Relaxed surfaces of MgNi4P2 (P42/mnm)

Miller indices refer to the conventional cell with roughly a = 6.9 Å, c = 3.5 Å. A slab's termination, or an adsorbate's site, needn't be the most stable one. Unless it was free, the lattice is the bulk crystal's, which may come from another functional.

A (221) slab (16 Mg, 64 Ni and 32 P atoms), relaxed in RPBE:
112
Lattice="9.9946 0 0 0.1576 17.4011 0 0 0 22.5011" pbc="T T F"
P 8.845 6.459 7.277
P 3.897 15.254 7.265
Mg 0.205 17.346 7.355
Ni 8.099 8.411 8.032
Ni 1.794 14.987 7.967
Ni 3.069 17.18 7.989
P 9.947 2.679 8.085
Ni 6.804 6.192 8.065
P 5.079 11.522 8.137
P 7.767 16.129 8.058
Ni 8.572 4.419 8.191
P 2.644 7.295 8.182
Ni 0.483 7.683 8.206
Ni 3.651 13.23 8.182
Ni 9.254 14.473 8.237
Ni 5.542 16.48 8.167
Ni 2.112 2.219 8.27
Ni 4.192 5.728 8.322
Ni 7.225 10.946 8.283
Mg 6.412 13.819 8.33
Mg 1.279 5.012 8.37
Ni 4.588 1.623 8.703
Ni 5.919 3.889 8.732
Ni 9.686 10.327 8.687
Ni 1.017 12.602 8.661
P 8.815 12.373 8.828
P 3.714 3.645 8.852
Mg 2.542 10.183 8.944
Mg 7.413 1.504 9.043
P 6.314 7.985 9.203
P 1.516 16.601 9.453
Ni 4.153 7.798 9.743
Ni 5.428 9.978 9.734
Ni 0.373 1.224 9.8
Ni 9.253 16.444 9.799
P 0.221 8.826 10.148
P 5.164 0.146 10.184
P 7.493 4.159 10.186
Mg 8.805 6.513 10.209
P 2.577 12.839 10.153
Mg 3.933 15.211 10.171
Ni 2.844 0.636 10.329
Ni 9.72 3.65 10.315
Ni 5.908 5.985 10.343
Ni 1.724 7.09 10.331
Ni 7.868 9.317 10.308
Ni 4.816 12.416 10.281
Ni 1.005 14.592 10.301
Ni 6.825 15.847 10.264
Ni 2.256 3.058 10.649
Ni 8.588 13.933 10.624
Ni 3.509 5.217 10.684
Ni 7.333 11.787 10.651
P 1.311 5.029 11.197
Mg 0.165 11.568 11.226
P 6.401 13.79 11.155
P 8.827 0.65 11.346
Mg 5.068 2.871 11.275
P 3.922 9.41 11.304
Ni 7.895 2.653 11.85
Ni 1.724 9.223 11.817
Ni 6.64 0.507 11.877
Ni 2.978 11.382 11.852
Ni 0.418 2.024 12.22
Ni 7.36 5.122 12.193
Ni 3.509 7.349 12.17
Ni 9.32 8.455 12.158
Ni 5.508 10.789 12.186
Ni 2.389 13.804 12.172
Ni 8.561 15.994 12.237
Ni 4.387 17.249 12.2
P 2.657 1.601 12.348
Mg 6.423 7.927 12.292
P 7.735 10.281 12.315
P 10.064 14.293 12.317
Mg 1.458 16.629 12.33
P 5.012 5.614 12.353
Ni 4.861 13.215 12.701
Ni 6.132 15.396 12.702
Ni 9.8 4.461 12.767
Ni 1.081 6.642 12.758
P 3.876 15.24 13.048
P 8.914 6.455 13.298
Mg 7.815 12.935 13.458
Mg 2.692 4.256 13.557
P 1.519 10.794 13.649
P 6.414 2.067 13.673
Ni 4.217 1.837 13.84
Ni 5.542 4.113 13.814
Ni 9.31 10.551 13.769
Ni 0.646 12.817 13.798
Mg 3.955 9.428 14.131
Mg 8.816 0.621 14.171
Ni 8.003 3.493 14.218
Ni 1.041 8.712 14.179
Ni 3.121 12.22 14.232
Ni 1.583 1.209 14.319
Ni 4.75 6.756 14.295
P 2.589 7.145 14.319
Ni 6.656 10.021 14.31
Ni 9.844 15.36 14.334
Ni 6.132 17.368 14.264
P 0.155 2.918 14.364
Ni 8.424 8.248 14.436
P 5.281 11.761 14.416
P 7.619 15.712 14.443
Ni 7.129 6.029 14.469
Ni 2.322 14.661 14.512
Ni 3.597 16.853 14.534
Mg 5.186 14.495 15.146
P 6.383 7.981 15.224
P 1.494 16.586 15.236

A (221) slab with CH3 added as an adsorbate (1 C, 3 H, 16 Mg, 64 Ni and 32 P atoms), relaxed in RPBE with the first 63 atoms held:
116
Lattice="9.9946 0 0 0.1576 17.4011 0 0 0 22.5011" pbc="T T F"
P 8.845 6.459 6.027
P 3.897 15.254 6.015
Mg 0.205 17.346 6.105
Ni 1.794 14.987 6.717
Ni 3.069 17.18 6.739
P 9.947 2.679 6.835
Ni 6.804 6.192 6.815
Ni 8.099 8.411 6.782
P 7.767 16.129 6.808
Ni 8.572 4.419 6.941
P 2.644 7.295 6.932
P 5.079 11.522 6.887
Ni 3.651 13.23 6.932
Ni 5.542 16.48 6.917
Ni 2.112 2.219 7.02
Ni 0.483 7.683 6.956
Ni 7.225 10.946 7.033
Ni 9.254 14.473 6.987
Mg 1.279 5.012 7.12
Ni 4.192 5.728 7.072
Mg 6.412 13.819 7.08
Ni 9.686 10.327 7.437
Ni 1.017 12.602 7.411
Ni 4.588 1.623 7.453
Ni 5.919 3.889 7.482
P 3.714 3.645 7.602
P 8.815 12.373 7.578
Mg 2.542 10.183 7.694
Mg 7.413 1.504 7.793
P 6.314 7.985 7.953
P 1.516 16.601 8.203
Ni 0.373 1.224 8.55
Ni 4.153 7.798 8.493
Ni 5.428 9.978 8.484
Ni 9.253 16.444 8.549
P 5.164 0.146 8.934
P 7.493 4.159 8.936
P 0.221 8.826 8.898
P 2.577 12.839 8.903
Mg 3.933 15.211 8.921
Mg 8.805 6.513 8.959
Ni 4.816 12.416 9.031
Ni 6.825 15.847 9.014
Ni 2.844 0.636 9.079
Ni 9.72 3.65 9.065
Ni 5.908 5.985 9.093
Ni 1.724 7.09 9.081
Ni 7.868 9.317 9.058
Ni 1.005 14.592 9.051
Ni 2.256 3.058 9.399
Ni 3.509 5.217 9.434
Ni 7.333 11.787 9.401
Ni 8.588 13.933 9.374
P 1.311 5.029 9.947
P 6.401 13.79 9.905
Mg 5.068 2.871 10.025
Mg 0.165 11.568 9.976
P 8.827 0.65 10.096
P 3.922 9.41 10.054
Ni 6.64 0.507 10.627
Ni 7.895 2.653 10.6
Ni 1.724 9.223 10.567
Ni 2.978 11.382 10.602
Ni 7.368 5.123 10.939
Ni 3.51 7.351 10.919
Ni 9.327 8.45 10.907
Ni 5.509 10.791 10.934
Ni 2.388 13.803 10.923
Ni 4.387 17.249 10.95
Ni 0.42 2.023 10.971
Mg 6.418 7.932 10.998
Ni 8.564 15.993 10.988
P 2.657 1.599 11.099
P 5.026 5.638 11.123
P 7.725 10.26 11.081
P 10.064 14.293 11.067
Mg 1.457 16.629 11.08
Ni 9.801 4.462 11.516
Ni 1.09 6.631 11.516
Ni 4.864 13.214 11.456
Ni 6.135 15.398 11.451
P 3.876 15.239 11.798
P 8.913 6.461 12.051
Mg 7.811 12.925 12.199
Mg 2.702 4.256 12.292
P 6.418 2.071 12.424
P 1.509 10.792 12.399
Ni 9.303 10.549 12.524
Ni 0.638 12.816 12.549
Ni 4.22 1.84 12.587
Ni 5.547 4.113 12.56
Mg 8.817 0.623 12.921
Ni 1.03 8.706 12.927
Mg 3.929 9.445 12.869
Ni 8.004 3.501 12.97
Ni 4.77 6.847 13.046
Ni 3.115 12.223 12.978
Ni 6.134 17.371 13.013
Ni 1.581 1.209 13.071
P 0.155 2.921 13.114
P 2.603 7.159 13.071
Ni 6.604 9.981 13.066
Ni 9.844 15.361 13.086
Ni 7.096 6.061 13.19
Ni 8.377 8.263 13.159
P 5.274 11.742 13.166
P 7.619 15.714 13.194
Ni 2.32 14.661 13.261
Ni 3.598 16.853 13.283
Mg 5.194 14.493 13.888
P 1.495 16.587 13.988
P 6.403 7.972 14.167
C 6.315 8.033 16.04
H 5.483 8.681 16.35
H 6.151 7.022 16.434
H 7.254 8.439 16.439

A (221) slab with CH3 added as an adsorbate (1 C, 3 H, 16 Mg, 64 Ni and 32 P atoms), relaxed in RPBE with the first 63 atoms held:
116
Lattice="9.9946 0 0 0.1576 17.4011 0 0 0 22.5011" pbc="T T F"
P 8.845 6.459 6.027
P 3.897 15.254 6.015
Mg 0.205 17.346 6.105
Ni 1.794 14.987 6.717
Ni 3.069 17.18 6.739
P 9.947 2.679 6.835
Ni 6.804 6.192 6.815
Ni 8.099 8.411 6.782
P 7.767 16.129 6.808
Ni 8.572 4.419 6.941
P 2.644 7.295 6.932
P 5.079 11.522 6.887
Ni 3.651 13.23 6.932
Ni 5.542 16.48 6.917
Ni 2.112 2.219 7.02
Ni 0.483 7.683 6.956
Ni 7.225 10.946 7.033
Ni 9.254 14.473 6.987
Mg 1.279 5.012 7.12
Ni 4.192 5.728 7.072
Mg 6.412 13.819 7.08
Ni 9.686 10.327 7.437
Ni 1.017 12.602 7.411
Ni 4.588 1.623 7.453
Ni 5.919 3.889 7.482
P 3.714 3.645 7.602
P 8.815 12.373 7.578
Mg 2.542 10.183 7.694
Mg 7.413 1.504 7.793
P 6.314 7.985 7.953
P 1.516 16.601 8.203
Ni 0.373 1.224 8.55
Ni 4.153 7.798 8.493
Ni 5.428 9.978 8.484
Ni 9.253 16.444 8.549
P 5.164 0.146 8.934
P 7.493 4.159 8.936
P 0.221 8.826 8.898
P 2.577 12.839 8.903
Mg 3.933 15.211 8.921
Mg 8.805 6.513 8.959
Ni 4.816 12.416 9.031
Ni 6.825 15.847 9.014
Ni 2.844 0.636 9.079
Ni 9.72 3.65 9.065
Ni 5.908 5.985 9.093
Ni 1.724 7.09 9.081
Ni 7.868 9.317 9.058
Ni 1.005 14.592 9.051
Ni 2.256 3.058 9.399
Ni 3.509 5.217 9.434
Ni 7.333 11.787 9.401
Ni 8.588 13.933 9.374
P 1.311 5.029 9.947
P 6.401 13.79 9.905
Mg 5.068 2.871 10.025
Mg 0.165 11.568 9.976
P 8.827 0.65 10.096
P 3.922 9.41 10.054
Ni 6.64 0.507 10.627
Ni 7.895 2.653 10.6
Ni 1.724 9.223 10.567
Ni 2.978 11.382 10.602
Ni 7.36 5.123 10.94
Ni 3.523 7.341 10.903
Ni 9.295 8.463 10.926
Ni 5.516 10.785 10.929
Ni 2.392 13.806 10.918
Ni 4.387 17.247 10.95
Ni 0.419 2.028 10.969
Mg 6.432 7.937 11.044
Ni 8.56 15.994 10.988
P 2.657 1.6 11.099
P 5.019 5.606 11.095
P 7.769 10.3 11.082
P 10.068 14.299 11.066
Mg 1.456 16.632 11.08
Ni 9.796 4.475 11.516
Ni 1.065 6.673 11.493
Ni 4.86 13.211 11.454
Ni 6.134 15.394 11.455
P 3.876 15.239 11.796
P 8.906 6.476 12.05
Mg 7.817 12.932 12.203
Mg 2.689 4.255 12.299
P 1.515 10.8 12.316
P 6.415 2.07 12.419
Ni 0.644 12.807 12.534
Ni 4.22 1.836 12.588
Ni 5.544 4.119 12.572
Ni 9.282 10.519 12.654
Mg 8.816 0.624 12.922
Mg 3.952 9.422 12.864
Ni 8.002 3.498 12.968
Ni 4.722 6.713 13.041
P 2.579 7.154 13.024
Ni 1.031 8.741 13.036
Ni 6.621 9.991 13.041
Ni 3.117 12.207 12.975
Ni 6.136 17.369 13.014
Ni 1.578 1.207 13.068
P 0.154 2.924 13.108
Ni 9.842 15.363 13.084
Ni 7.119 6.043 13.205
P 5.28 11.756 13.164
P 7.62 15.712 13.197
Ni 8.463 8.228 13.326
Ni 2.318 14.658 13.255
Ni 3.597 16.85 13.285
P 6.328 7.966 13.949
Mg 5.188 14.498 13.895
P 1.495 16.584 13.989
C 9.737 9.387 14.634
H 9.52 10.439 14.889
H 0.779 9.193 14.999
H 9.084 8.749 15.263
